Relaxed structures from a DFT study of an adlayer of CH3O on Ru(0001)

They can include metastable forms and reference structures, such as a clean host or a free molecule. Learned potentials proposed many of the starting structures, and made any amorphous part.

A slab (C10H30O10Ru64), relaxed in rev-vdW-DF2 with the first 32 atoms held:
114
Lattice="10.8425 0 0 -5.4212 9.3898 0 0 0 25" pbc="T T F"
Ru 0 1.565 6
Ru 2.711 1.565 6
Ru 5.421 1.565 6
Ru 8.132 1.565 6
Ru -1.355 3.912 6
Ru 1.355 3.912 6
Ru 4.066 3.912 6
Ru 6.777 3.912 6
Ru -2.711 6.26 6
Ru 0 6.26 6
Ru 2.711 6.26 6
Ru 5.421 6.26 6
Ru -4.066 8.607 6
Ru -1.355 8.607 6
Ru 1.355 8.607 6
Ru 4.066 8.607 6
Ru 1.355 0.783 8.138
Ru 4.066 0.783 8.138
Ru 6.777 0.783 8.138
Ru 9.487 0.783 8.138
Ru 0 3.13 8.138
Ru 2.711 3.13 8.138
Ru 5.421 3.13 8.138
Ru 8.132 3.13 8.138
Ru -1.355 5.477 8.138
Ru 1.355 5.477 8.138
Ru 4.066 5.477 8.138
Ru 6.777 5.477 8.138
Ru -2.711 7.825 8.138
Ru 0 7.825 8.138
Ru 2.711 7.825 8.138
Ru 5.421 7.825 8.138
Ru 0.009 1.561 10.268
Ru 2.709 1.561 10.268
Ru 5.422 1.569 10.271
Ru 8.136 1.569 10.269
Ru -1.354 3.913 10.27
Ru 1.359 3.898 10.273
Ru 4.069 3.911 10.265
Ru 6.78 3.911 10.28
Ru -2.705 6.252 10.262
Ru -0.005 6.261 10.268
Ru 2.72 6.26 10.268
Ru 5.421 6.254 10.262
Ru -4.062 8.61 10.28
Ru -1.347 8.61 10.258
Ru 1.355 8.611 10.307
Ru 4.064 8.611 10.261
Ru 1.351 0.785 12.3
Ru 0.03 3.1 12.306
Ru 2.689 3.105 12.302
Ru -2.692 7.837 12.297
Ru 5.413 7.845 12.298
Ru 4.005 0.777 12.385
Ru 9.547 0.779 12.383
Ru 6.775 0.913 12.363
Ru 5.451 3.107 12.38
Ru 8.105 3.109 12.372
Ru 1.355 5.419 12.357
Ru -1.348 5.538 12.373
Ru 4.055 5.529 12.366
Ru 6.779 5.545 12.366
Ru -0.096 7.768 12.354
Ru 2.813 7.762 12.357
O 1.359 8.622 13.578
O -1.365 3.915 13.756
O 4.082 3.913 13.766
O 6.78 2.36 13.942
O 4.034 7.044 13.937
O -1.323 7.051 13.937
O 4.176 0.804 14.384
O 9.374 0.802 14.38
O 1.349 5.364 14.366
O 6.775 5.578 14.366
H 0.501 3.518 14.852
H 2.227 3.536 14.865
H -3.204 7.395 14.909
H 5.907 7.39 14.917
C 1.361 8.67 15.01
C 1.356 4.163 15.086
C 6.775 6.759 15.124
H -5.17 9.263 15.117
H -2.948 9.252 15.145
H 0.257 1.644 15.197
H 2.425 1.635 15.154
C -1.663 3.95 15.16
C 4.388 3.932 15.168
C -0.395 0.755 15.277
C 3.098 0.766 15.274
H 5.372 4.4 15.279
H 8.195 4.416 15.271
C -1.058 6.975 15.34
C 3.766 6.955 15.338
H 0.454 9.2 15.311
H 2.27 9.197 15.309
C 6.788 2.223 15.363
H 1.359 7.647 15.38
H -1.647 2.921 15.531
H 4.376 2.9 15.529
H -0.091 6.478 15.483
H 2.798 6.459 15.477
H 5.889 1.676 15.666
H 7.691 1.677 15.655
H -0.91 4.539 15.683
H 3.638 4.515 15.704
H 6.79 3.212 15.831
H -1.836 6.393 15.838
H 4.545 6.369 15.832
H -1.053 7.987 15.761
H 3.762 7.963 15.77
H 1.346 4.379 16.179
H 6.781 6.505 16.207
H 10.059 0.713 16.319
H 3.478 0.773 16.32

A slab (C10H30O10Ru64), relaxed in rev-vdW-DF2 with the first 32 atoms held:
114
Lattice="10.8425 0 0 -5.4212 9.3898 0 0 0 25" pbc="T T F"
Ru 0 1.565 6
Ru 2.711 1.565 6
Ru 5.421 1.565 6
Ru 8.132 1.565 6
Ru -1.355 3.912 6
Ru 1.355 3.912 6
Ru 4.066 3.912 6
Ru 6.777 3.912 6
Ru -2.711 6.26 6
Ru 0 6.26 6
Ru 2.711 6.26 6
Ru 5.421 6.26 6
Ru -4.066 8.607 6
Ru -1.355 8.607 6
Ru 1.355 8.607 6
Ru 4.066 8.607 6
Ru 1.355 0.783 8.138
Ru 4.066 0.783 8.138
Ru 6.777 0.783 8.138
Ru 9.487 0.783 8.138
Ru 0 3.13 8.138
Ru 2.711 3.13 8.138
Ru 5.421 3.13 8.138
Ru 8.132 3.13 8.138
Ru -1.355 5.477 8.138
Ru 1.355 5.477 8.138
Ru 4.066 5.477 8.138
Ru 6.777 5.477 8.138
Ru -2.711 7.825 8.138
Ru 0 7.825 8.138
Ru 2.711 7.825 8.138
Ru 5.421 7.825 8.138
Ru 1.36 3.887 10.241
Ru 5.422 6.259 10.249
Ru 0.005 1.567 10.269
Ru 2.711 1.568 10.282
Ru 5.421 1.561 10.265
Ru 8.128 1.561 10.258
Ru -1.354 3.901 10.307
Ru 4.062 3.9 10.309
Ru 6.778 3.917 10.265
Ru -2.704 6.255 10.253
Ru -0.004 6.273 10.275
Ru 2.717 6.271 10.273
Ru -4.06 8.61 10.286
Ru -1.347 8.605 10.264
Ru 1.352 8.608 10.312
Ru 4.066 8.602 10.257
Ru 1.351 0.77 12.303
Ru 8.037 3.075 12.35
Ru 1.356 5.443 12.31
Ru 4.065 5.578 12.347
Ru -2.711 7.837 12.298
Ru 5.419 7.832 12.297
Ru 4.004 0.77 12.389
Ru 9.532 0.769 12.351
Ru 6.773 0.869 12.357
Ru 0.107 3.091 12.365
Ru 2.601 3.101 12.378
Ru 5.519 3.073 12.364
Ru 6.785 5.539 12.355
Ru -1.351 5.585 12.355
Ru -0.086 7.771 12.37
Ru 2.804 7.772 12.37
O -1.404 3.904 13.612
O 4.121 3.921 13.624
O 1.365 8.618 13.65
O 6.78 2.356 13.981
O 1.351 3.845 14.044
O -1.253 6.983 13.989
O 4.078 7.056 13.953
O 9.489 0.83 14.375
O 4.157 0.897 14.398
O 6.798 5.409 14.356
H 0.696 1.125 14.604
C -1.573 3.856 15.028
C 4.276 4.007 15.039
H 6.213 7.302 14.995
H -2.63 8.824 15.013
C -0.177 0.617 15.087
C 1.404 8.908 15.052
H 7.735 0.103 15.226
H 5.24 4.489 15.225
H 0.293 6.304 15.192
H 5.524 8.942 15.163
H 5.913 0.076 15.28
H -1.579 2.8 15.319
H 8.323 4.355 15.254
C 6.836 6.445 15.294
C -0.696 6.791 15.28
C 3.73 7.022 15.328
C 3.277 0.367 15.35
C 6.735 2.408 15.406
H 4.239 2.99 15.444
C 1.395 3.533 15.437
H 3.466 4.612 15.441
H 2.746 6.539 15.446
H -2.996 6.84 15.448
H -0.748 4.38 15.499
H 2.469 1.071 15.615
H 1.44 7.981 15.623
H 2.276 2.933 15.676
H 0.521 2.957 15.744
H 6.734 3.453 15.733
H 3.685 8.045 15.721
H 5.821 1.912 15.752
H 7.613 1.9 15.821
H -0.597 7.756 15.784
H -1.349 6.164 15.898
H 4.471 6.457 15.902
H 1.431 4.465 16.033
H -0.271 1.017 16.123
H 3.831 0.151 16.292
H 6.473 6.07 16.278

A slab (C10H30O10Ru64), relaxed in rev-vdW-DF2 with the first 32 atoms held:
114
Lattice="10.8425 0 0 -5.4212 9.3898 0 0 0 25" pbc="T T F"
Ru 0 1.565 6
Ru 2.711 1.565 6
Ru 5.421 1.565 6
Ru 8.132 1.565 6
Ru -1.355 3.912 6
Ru 1.355 3.912 6
Ru 4.066 3.912 6
Ru 6.777 3.912 6
Ru -2.711 6.26 6
Ru 0 6.26 6
Ru 2.711 6.26 6
Ru 5.421 6.26 6
Ru -4.066 8.607 6
Ru -1.355 8.607 6
Ru 1.355 8.607 6
Ru 4.066 8.607 6
Ru 1.355 0.783 8.138
Ru 4.066 0.783 8.138
Ru 6.777 0.783 8.138
Ru 9.487 0.783 8.138
Ru 0 3.13 8.138
Ru 2.711 3.13 8.138
Ru 5.421 3.13 8.138
Ru 8.132 3.13 8.138
Ru -1.355 5.477 8.138
Ru 1.355 5.477 8.138
Ru 4.066 5.477 8.138
Ru 6.777 5.477 8.138
Ru -2.711 7.825 8.138
Ru 0 7.825 8.138
Ru 2.711 7.825 8.138
Ru 5.421 7.825 8.138
Ru 1.368 3.893 10.245
Ru 0 1.547 10.281
Ru 2.708 1.564 10.308
Ru 5.424 1.557 10.264
Ru 8.134 1.562 10.265
Ru -1.367 3.91 10.252
Ru 4.063 3.921 10.274
Ru 6.788 3.923 10.277
Ru -2.704 6.258 10.29
Ru -0.004 6.261 10.278
Ru 2.729 6.257 10.284
Ru 5.421 6.258 10.273
Ru -4.062 8.607 10.267
Ru -1.36 8.605 10.261
Ru 1.362 8.606 10.264
Ru 4.065 8.611 10.28
Ru 6.74 0.766 12.347
Ru 8.135 3.135 12.296
Ru -0.035 3.199 12.314
Ru -1.336 5.431 12.327
Ru 1.352 5.455 12.267
Ru 6.789 5.477 12.312
Ru -0.018 7.844 12.296
Ru 5.427 7.833 12.336
Ru 1.238 0.724 12.375
Ru 4.17 0.725 12.354
Ru 9.514 0.784 12.399
Ru 5.473 3.145 12.355
Ru 2.715 3.234 12.365
Ru 4.033 5.441 12.41
Ru -2.694 7.795 12.375
Ru 2.658 7.79 12.37
O 2.701 1.555 13.595
O 8.13 1.546 13.798
O 5.422 6.302 13.814
O -0.03 9.378 13.931
O -0.023 0.047 13.963
O -0.247 4.478 14.007
O 2.832 4.617 13.985
O 5.555 3.057 14.363
O 2.584 7.727 14.374
O -2.781 7.945 14.379
H 0.559 7.468 14.81
H 7.547 3.46 14.852
H 6.484 4.831 14.922
H 1.505 6.013 14.891
C 2.682 1.647 15.018
H -2.705 5.958 15.015
C 6.515 3.756 15.104
H -1.178 6.852 15.14
C 1.551 7.088 15.084
C 8.114 1.255 15.199
C 5.325 6.724 15.182
C -2.273 6.954 15.228
C 5.244 0.169 15.34
H 8.229 0.169 15.314
H 1.795 2.218 15.311
H 3.587 2.166 15.332
H 4.386 7.281 15.288
C 0.066 0.262 15.363
H 2.651 0.631 15.419
C -0.504 4.236 15.372
C 3.13 4.565 15.377
H 6.198 7.346 15.384
H 5.192 1.243 15.549
H 4.045 3.984 15.543
H 0.039 1.339 15.581
H 7.16 1.572 15.618
H -1.565 3.995 15.556
H 8.92 1.809 15.693
H 0.111 3.393 15.734
H -1.088 9.049 15.674
H -4.42 9.222 15.738
H 3.268 5.579 15.756
H 2.284 4.117 15.921
H 5.327 5.861 15.856
H 0.682 9.135 15.867
H 4.648 9.167 15.874
H -0.242 5.124 15.974
H 6.357 3.576 16.192
H 1.701 7.248 16.175
H -2.51 7.21 16.285

A slab (C11H33O11Ru64), relaxed in rev-vdW-DF2 with the first 32 atoms held:
119
Lattice="10.8425 0 0 -5.4212 9.3898 0 0 0 25" pbc="T T F"
Ru 0 1.565 6
Ru 2.711 1.565 6
Ru 5.421 1.565 6
Ru 8.132 1.565 6
Ru -1.355 3.912 6
Ru 1.355 3.912 6
Ru 4.066 3.912 6
Ru 6.777 3.912 6
Ru -2.711 6.26 6
Ru 0 6.26 6
Ru 2.711 6.26 6
Ru 5.421 6.26 6
Ru -4.066 8.607 6
Ru -1.355 8.607 6
Ru 1.355 8.607 6
Ru 4.066 8.607 6
Ru 1.355 0.783 8.138
Ru 4.066 0.783 8.138
Ru 6.777 0.783 8.138
Ru 9.487 0.783 8.138
Ru 0 3.13 8.138
Ru 2.711 3.13 8.138
Ru 5.421 3.13 8.138
Ru 8.132 3.13 8.138
Ru -1.355 5.477 8.138
Ru 1.355 5.477 8.138
Ru 4.066 5.477 8.138
Ru 6.777 5.477 8.138
Ru -2.711 7.825 8.138
Ru 0 7.825 8.138
Ru 2.711 7.825 8.138
Ru 5.421 7.825 8.138
Ru -0.002 1.563 10.285
Ru 2.702 1.562 10.301
Ru 5.426 1.561 10.268
Ru 8.132 1.567 10.266
Ru -1.348 3.909 10.276
Ru 1.348 3.893 10.257
Ru 4.065 3.916 10.27
Ru 6.789 3.917 10.274
Ru -2.707 6.264 10.276
Ru -0.002 6.257 10.271
Ru 2.724 6.26 10.261
Ru 5.42 6.258 10.269
Ru -4.066 8.603 10.283
Ru -1.373 8.605 10.261
Ru 1.362 8.614 10.261
Ru 4.063 8.603 10.282
Ru 4.157 0.732 12.339
Ru 8.129 3.131 12.291
Ru 2.71 3.229 12.337
Ru 1.366 5.445 12.269
Ru -1.349 5.484 12.316
Ru 6.777 5.474 12.291
Ru -0.023 7.845 12.273
Ru 1.224 0.709 12.377
Ru 6.719 0.757 12.363
Ru 9.5 0.766 12.378
Ru -0.019 3.169 12.414
Ru 5.472 3.159 12.369
Ru 4.008 5.44 12.374
Ru -2.688 7.79 12.411
Ru 2.625 7.774 12.377
Ru 5.413 7.84 12.366
O 2.706 1.56 13.569
O 8.109 1.527 13.781
O 5.377 6.255 13.778
O 5.415 0.027 13.894
O 2.726 4.675 13.896
O 5.408 9.383 13.947
O -1.294 5.516 14.286
O 0.115 2.937 14.424
O 5.363 3.092 14.37
O 2.404 7.65 14.382
O -2.822 8.028 14.42
H 8.411 3.818 14.565
H 7.508 5.362 14.565
H 1.199 5.955 14.708
H 0.333 7.453 14.705
C -2.377 4.886 14.864
C 2.832 1.638 14.997
C 1.299 7.013 14.984
C 8.402 1.178 15.139
C 5.222 6.696 15.133
H 8.477 0.085 15.2
H 3.759 2.175 15.198
H 4.311 7.303 15.19
C 0.244 0.146 15.346
C 5.524 0.251 15.299
C 2.982 4.665 15.3
H 2.865 0.621 15.38
H 9.335 1.672 15.397
H 1.966 2.177 15.371
H 6.114 7.264 15.38
H 5.516 1.321 15.481
H 3.905 4.123 15.48
H 0.3 1.21 15.566
C 6.001 3.465 15.553
H -4.226 9.057 15.569
H 7.006 3.047 15.66
C -0.018 3.524 15.683
H 6.114 4.546 15.669
H 0.11 4.617 15.678
H 3.07 5.692 15.655
H -1.372 7.18 15.675
C -2.383 7.614 15.679
H 1.033 9.203 15.661
H 7.61 1.518 15.806
H 2.156 4.183 15.823
H 5.127 5.846 15.812
H -0.731 9.167 15.816
H 4.868 9.074 15.939
H -2.316 4.921 15.971
H -1.004 3.321 16.142
H -3.053 6.859 16.132
H 1.396 7.071 16.089
H 0.719 3.085 16.393
H 5.409 3.108 16.427
H -2.398 8.469 16.392

A slab (C11H33O11Ru64), relaxed in rev-vdW-DF2 with the first 32 atoms held:
119
Lattice="10.8425 0 0 -5.4212 9.3898 0 0 0 25" pbc="T T F"
Ru 0 1.565 6
Ru 2.711 1.565 6
Ru 5.421 1.565 6
Ru 8.132 1.565 6
Ru -1.355 3.912 6
Ru 1.355 3.912 6
Ru 4.066 3.912 6
Ru 6.777 3.912 6
Ru -2.711 6.26 6
Ru 0 6.26 6
Ru 2.711 6.26 6
Ru 5.421 6.26 6
Ru -4.066 8.607 6
Ru -1.355 8.607 6
Ru 1.355 8.607 6
Ru 4.066 8.607 6
Ru 1.355 0.783 8.138
Ru 4.066 0.783 8.138
Ru 6.777 0.783 8.138
Ru 9.487 0.783 8.138
Ru 0 3.13 8.138
Ru 2.711 3.13 8.138
Ru 5.421 3.13 8.138
Ru 8.132 3.13 8.138
Ru -1.355 5.477 8.138
Ru 1.355 5.477 8.138
Ru 4.066 5.477 8.138
Ru 6.777 5.477 8.138
Ru -2.711 7.825 8.138
Ru 0 7.825 8.138
Ru 2.711 7.825 8.138
Ru 5.421 7.825 8.138
Ru -2.707 6.255 10.249
Ru 4.063 8.609 10.25
Ru 0.002 1.567 10.256
Ru 2.713 1.567 10.264
Ru 5.419 1.564 10.267
Ru 8.133 1.566 10.258
Ru -1.352 3.915 10.308
Ru 1.361 3.911 10.287
Ru 4.063 3.914 10.31
Ru 6.779 3.921 10.263
Ru 0.007 6.255 10.285
Ru 2.707 6.251 10.286
Ru 5.42 6.258 10.253
Ru -4.065 8.607 10.278
Ru -1.348 8.613 10.251
Ru 1.353 8.611 10.302
Ru 1.352 0.779 12.299
Ru 8.042 3.092 12.345
Ru -1.366 5.597 12.346
Ru 4.071 5.591 12.347
Ru -2.698 7.832 12.282
Ru -0.093 7.773 12.34
Ru 2.805 7.766 12.342
Ru 5.417 7.84 12.28
Ru 4.033 0.754 12.379
Ru 9.517 0.759 12.352
Ru 6.776 0.908 12.353
Ru 0.098 3.062 12.362
Ru 2.628 3.074 12.366
Ru 5.504 3.095 12.352
Ru 1.352 5.457 12.449
Ru 6.775 5.555 12.375
O -1.377 3.912 13.586
O 4.09 3.918 13.632
O 1.362 8.623 13.562
O 1.35 2.224 13.899
O -1.397 7.084 13.889
O 4.079 7.098 13.913
O 6.799 2.337 13.965
O 9.308 0.83 14.336
O 4.333 0.773 14.378
O 6.78 5.595 14.394
O 1.274 5.092 14.717
H -3.251 7.455 14.917
H 0.247 0.007 15.044
C 4.386 3.717 15.019
C -1.582 3.794 14.997
H 2.954 5.873 15.036
H 5.864 7.376 14.998
C 1.386 8.524 14.986
H 4.477 2.641 15.156
H 9.235 2.726 15.223
H 5.325 4.242 15.229
H 8.309 4.288 15.225
H -0.207 6.172 15.216
C 3.766 6.574 15.202
C -1.125 6.746 15.248
C 6.763 6.779 15.16
H 1.383 7.462 15.227
C 1.35 2.375 15.313
H 2.293 9.017 15.341
C 10.087 0.329 15.379
C 6.838 2.163 15.382
H 0.497 9.022 15.37
H -2.694 9.268 15.382
C 3.647 0.47 15.548
H -0.757 4.291 15.498
H 7.747 1.612 15.643
H 0.44 2.871 15.639
H 2.206 2.971 15.615
H 3.582 4.127 15.628
H 4.637 6.078 15.629
H 5.959 1.593 15.694
H -1.935 6.143 15.657
H 1.407 1.393 15.78
H 6.839 3.141 15.88
H 3.446 7.362 15.892
H -1.015 7.643 15.856
H 4.192 8.857 15.871
H 3.376 1.38 16.111
C 1.341 5.207 16.108
H 10.204 1.096 16.17
H 6.825 6.518 16.239
H -1.129 9.291 16.251
H 1.357 6.248 16.502
H 0.481 4.725 16.627
H 2.236 4.728 16.561

A slab (C11H33O11Ru64), relaxed in rev-vdW-DF2 with the first 32 atoms held:
119
Lattice="10.8425 0 0 -5.4212 9.3898 0 0 0 25" pbc="T T F"
Ru 0 1.565 6
Ru 2.711 1.565 6
Ru 5.421 1.565 6
Ru 8.132 1.565 6
Ru -1.355 3.912 6
Ru 1.355 3.912 6
Ru 4.066 3.912 6
Ru 6.777 3.912 6
Ru -2.711 6.26 6
Ru 0 6.26 6
Ru 2.711 6.26 6
Ru 5.421 6.26 6
Ru -4.066 8.607 6
Ru -1.355 8.607 6
Ru 1.355 8.607 6
Ru 4.066 8.607 6
Ru 1.355 0.783 8.138
Ru 4.066 0.783 8.138
Ru 6.777 0.783 8.138
Ru 9.487 0.783 8.138
Ru 0 3.13 8.138
Ru 2.711 3.13 8.138
Ru 5.421 3.13 8.138
Ru 8.132 3.13 8.138
Ru -1.355 5.477 8.138
Ru 1.355 5.477 8.138
Ru 4.066 5.477 8.138
Ru 6.777 5.477 8.138
Ru -2.711 7.825 8.138
Ru 0 7.825 8.138
Ru 2.711 7.825 8.138
Ru 5.421 7.825 8.138
Ru 0.003 1.562 10.257
Ru 2.711 1.563 10.257
Ru 5.417 1.56 10.258
Ru 8.139 1.561 10.256
Ru -1.354 3.915 10.308
Ru 1.359 3.919 10.284
Ru 4.062 3.916 10.306
Ru 6.779 3.919 10.258
Ru -2.71 6.258 10.255
Ru 0.006 6.256 10.284
Ru 2.706 6.254 10.284
Ru 5.422 6.262 10.257
Ru -4.066 8.607 10.284
Ru -1.354 8.607 10.255
Ru 1.352 8.605 10.308
Ru 4.069 8.608 10.257
Ru 1.354 0.78 12.303
Ru 6.774 0.894 12.334
Ru 2.619 3.071 12.347
Ru 5.515 3.076 12.339
Ru 8.034 3.076 12.334
Ru -1.369 5.593 12.345
Ru 4.07 5.594 12.347
Ru -2.709 7.822 12.302
Ru -0.112 7.774 12.346
Ru 2.819 7.774 12.349
Ru 5.422 7.83 12.303
Ru 4.025 0.756 12.37
Ru 9.527 0.763 12.368
Ru 0.105 3.059 12.35
Ru 6.774 5.526 12.37
Ru 1.352 5.479 12.453
O -1.372 3.901 13.552
O 4.086 3.904 13.569
O 1.354 8.628 13.552
O 1.362 2.267 13.912
O -1.429 7.078 13.912
O 4.133 7.089 13.912
O 6.78 2.346 13.955
O 4.282 0.863 14.372
O 9.31 0.93 14.368
O 6.742 5.251 14.372
O 1.328 5.493 14.573
C -1.531 3.848 14.964
C 4.232 3.786 14.979
C 1.383 8.795 14.965
H 4.273 2.722 15.206
H -1.563 2.796 15.248
H -2.471 4.347 15.194
H 5.163 4.284 15.25
H 0.489 9.355 15.241
H 2.287 9.355 15.2
C 1.319 2.461 15.32
C -1.252 7.027 15.322
C 3.989 6.957 15.32
H -4.067 7.122 15.306
H -5.352 9.349 15.3
H -2.783 9.361 15.306
C 6.787 2.343 15.381
H 3.373 4.263 15.444
H -0.682 4.361 15.409
H 1.393 7.804 15.412
C 3.577 0.521 15.521
C 9.965 0.495 15.516
C 6.787 6.035 15.521
H 0.402 2.965 15.601
H 2.159 3.066 15.647
H 4.014 5.91 15.6
H -0.358 7.571 15.607
H 5.896 1.826 15.749
H 7.683 1.827 15.738
H 6.789 3.375 15.747
H -1.151 6 15.658
H 3.046 7.379 15.65
H 1.357 1.495 15.822
H -2.111 7.482 15.813
H 4.807 7.473 15.82
C 1.349 5.482 15.952
H 3.323 1.414 16.119
H -3.158 5.812 16.125
H 3.9 9.218 16.118
H -0.649 1.344 16.188
H 5.937 5.806 16.191
H -1.226 9.289 16.196
H 0.58 4.829 16.42
H 2.306 5.135 16.399
H 1.177 6.476 16.422

A slab (C11H33O11Ru64), relaxed in rev-vdW-DF2 with the first 32 atoms held:
119
Lattice="10.8425 0 0 -5.4212 9.3898 0 0 0 25" pbc="T T F"
Ru 0 1.565 6
Ru 2.711 1.565 6
Ru 5.421 1.565 6
Ru 8.132 1.565 6
Ru -1.355 3.912 6
Ru 1.355 3.912 6
Ru 4.066 3.912 6
Ru 6.777 3.912 6
Ru -2.711 6.26 6
Ru 0 6.26 6
Ru 2.711 6.26 6
Ru 5.421 6.26 6
Ru -4.066 8.607 6
Ru -1.355 8.607 6
Ru 1.355 8.607 6
Ru 4.066 8.607 6
Ru 1.355 0.783 8.138
Ru 4.066 0.783 8.138
Ru 6.777 0.783 8.138
Ru 9.487 0.783 8.138
Ru 0 3.13 8.138
Ru 2.711 3.13 8.138
Ru 5.421 3.13 8.138
Ru 8.132 3.13 8.138
Ru -1.355 5.477 8.138
Ru 1.355 5.477 8.138
Ru 4.066 5.477 8.138
Ru 6.777 5.477 8.138
Ru -2.711 7.825 8.138
Ru 0 7.825 8.138
Ru 2.711 7.825 8.138
Ru 5.421 7.825 8.138
Ru 0.001 1.56 10.26
Ru 2.711 1.565 10.3
Ru 5.426 1.561 10.259
Ru 8.134 1.565 10.277
Ru -1.364 3.919 10.265
Ru 1.36 3.915 10.26
Ru 4.064 3.916 10.258
Ru 6.788 3.919 10.264
Ru -2.709 6.247 10.264
Ru 0.002 6.26 10.277
Ru 2.712 6.268 10.277
Ru 5.421 6.261 10.283
Ru -4.069 8.608 10.258
Ru -1.349 8.606 10.259
Ru 1.361 8.605 10.275
Ru 4.061 8.603 10.277
Ru 1.264 0.732 12.344
Ru 4.168 0.725 12.349
Ru 6.715 0.761 12.341
Ru 2.71 3.236 12.344
Ru 8.13 3.229 12.325
Ru -1.44 5.432 12.326
Ru 4.003 5.434 12.343
Ru 6.884 5.417 12.335
Ru -0.011 7.891 12.342
Ru 5.428 7.903 12.342
Ru 9.561 0.75 12.352
Ru -0.03 3.149 12.383
Ru 5.453 3.15 12.379
Ru 1.422 5.431 12.352
Ru -2.711 7.79 12.38
Ru 2.712 7.826 12.441
O 2.717 1.563 13.569
O 8.139 1.622 13.621
O -0.042 6.229 13.621
O 5.476 6.23 13.6
O 0.024 0.011 13.93
O 5.409 0.01 13.925
O 2.716 4.671 13.928
O 0.147 3.052 14.418
O 5.282 3.057 14.415
O -2.712 7.991 14.416
O 2.704 7.824 14.542
C 8.145 1.428 15.03
C 2.72 1.568 15.002
C 0.13 6.327 15.03
C 5.322 6.326 15.011
C 0.182 0.099 15.34
C 5.258 0.101 15.335
H 2.72 0.527 15.322
H 7.262 0.867 15.304
H 9.032 0.871 15.299
H 1.817 2.091 15.316
H 3.623 2.091 15.314
H -1.505 4.008 15.27
H 6.949 3.998 15.255
C 2.723 4.5 15.34
H 1.055 5.835 15.301
H 4.397 5.838 15.29
H -2.692 6.08 15.263
H 0.181 7.373 15.299
H 5.283 7.372 15.283
H 8.145 2.396 15.519
C -0.57 3.468 15.533
C 6.012 3.466 15.525
H -0.71 5.85 15.521
H 6.165 5.841 15.49
C -2.699 7.159 15.529
H 0.218 1.152 15.629
H 5.223 1.154 15.623
H 1.831 3.943 15.635
H 3.618 3.943 15.624
H -4.307 8.995 15.622
H -1.093 8.997 15.626
H 2.726 5.473 15.842
H 0.678 9.005 15.841
H 4.766 9.001 15.85
C 2.723 7.823 15.92
H -0.848 2.616 16.186
H 6.287 2.611 16.174
H 0.03 4.134 16.184
H 5.422 4.136 16.181
H -3.574 7.336 16.186
H -1.821 7.351 16.177
H 1.848 7.314 16.38
H 3.608 7.316 16.361
H 2.725 8.839 16.372

A slab (C12H36O12Ru64), relaxed in rev-vdW-DF2 with the first 32 atoms held:
124
Lattice="10.8425 0 0 -5.4212 9.3898 0 0 0 25" pbc="T T F"
Ru 0 1.565 6
Ru 2.711 1.565 6
Ru 5.421 1.565 6
Ru 8.132 1.565 6
Ru -1.355 3.912 6
Ru 1.355 3.912 6
Ru 4.066 3.912 6
Ru 6.777 3.912 6
Ru -2.711 6.26 6
Ru 0 6.26 6
Ru 2.711 6.26 6
Ru 5.421 6.26 6
Ru -4.066 8.607 6
Ru -1.355 8.607 6
Ru 1.355 8.607 6
Ru 4.066 8.607 6
Ru 1.355 0.783 8.138
Ru 4.066 0.783 8.138
Ru 6.777 0.783 8.138
Ru 9.487 0.783 8.138
Ru 0 3.13 8.138
Ru 2.711 3.13 8.138
Ru 5.421 3.13 8.138
Ru 8.132 3.13 8.138
Ru -1.355 5.477 8.138
Ru 1.355 5.477 8.138
Ru 4.066 5.477 8.138
Ru 6.777 5.477 8.138
Ru -2.711 7.825 8.138
Ru 0 7.825 8.138
Ru 2.711 7.825 8.138
Ru 5.421 7.825 8.138
Ru -0.014 1.554 10.259
Ru 2.724 1.557 10.259
Ru 5.407 1.555 10.265
Ru 8.148 1.556 10.263
Ru -1.36 3.909 10.293
Ru 1.358 3.918 10.272
Ru 4.068 3.909 10.289
Ru 6.777 3.904 10.262
Ru 0.004 6.25 10.268
Ru 2.708 6.248 10.269
Ru -2.71 6.259 10.267
Ru 5.419 6.264 10.27
Ru -4.067 8.599 10.279
Ru -1.361 8.606 10.27
Ru 1.353 8.599 10.291
Ru 4.073 8.605 10.269
Ru 1.354 0.819 12.257
Ru 6.775 0.88 12.314
Ru 0.096 3.068 12.335
Ru 2.629 3.084 12.328
Ru 5.51 3.054 12.348
Ru 8.039 3.056 12.338
Ru -1.358 5.564 12.333
Ru 4.058 5.553 12.335
Ru -0.131 7.76 12.322
Ru 2.843 7.755 12.327
Ru 4.033 0.758 12.435
Ru 9.519 0.76 12.437
Ru 6.773 5.463 12.389
Ru -2.719 7.803 12.37
Ru 5.434 7.814 12.363
Ru 1.35 5.488 12.451
O 1.356 8.584 13.449
O -1.36 3.895 13.528
O 4.077 3.894 13.556
O 1.363 2.344 13.879
O 6.781 2.318 13.904
O -1.344 7.03 13.886
O 4.049 7.025 13.891
O -4.066 7.86 13.972
O 6.771 5.119 14.414
O 1.312 5.595 14.584
H 0.469 0.189 14.673
H 2.282 0.168 14.669
O 4.171 0.794 14.67
O 9.412 0.797 14.668
C -4.052 8.976 14.84
C 1.373 8.773 14.86
C -1.359 3.796 14.951
C 4.063 3.783 14.976
H 2.301 9.302 15.061
H 0.492 9.372 15.076
H -1.384 2.73 15.167
H 3.988 2.719 15.183
C 1.355 2.436 15.297
C 6.78 2.354 15.331
H -2.25 4.3 15.315
H -0.445 4.269 15.299
H 3.196 4.335 15.33
C -1.354 7.077 15.304
C 4.069 7.066 15.309
H 1.337 7.789 15.313
H 4.995 4.196 15.351
H 1.435 3.479 15.59
H -2.31 7.482 15.641
H 4.899 7.693 15.64
H 7.639 1.798 15.698
H 2.199 1.878 15.703
H 5.857 1.908 15.692
H 0.429 2.014 15.683
H 6.843 3.392 15.653
C 6.77 5.662 15.697
H -1.22 6.074 15.712
H 4.203 6.06 15.707
H 6.656 6.747 15.723
H 3.137 7.476 15.694
H -0.551 7.716 15.663
H -4.054 8.613 15.89
C 1.337 5.626 15.971
C 4.056 0.655 16.055
C 9.521 0.667 16.055
H 5.952 5.244 16.324
H 7.697 5.423 16.259
H 3.174 0.079 16.392
H 10.454 0.186 16.403
H 2.301 5.302 16.419
H 1.154 6.628 16.414
H 4.929 0.147 16.526
H 8.7 0.069 16.513
H 0.565 4.988 16.456
H 3.992 1.635 16.586
H 9.482 1.649 16.585
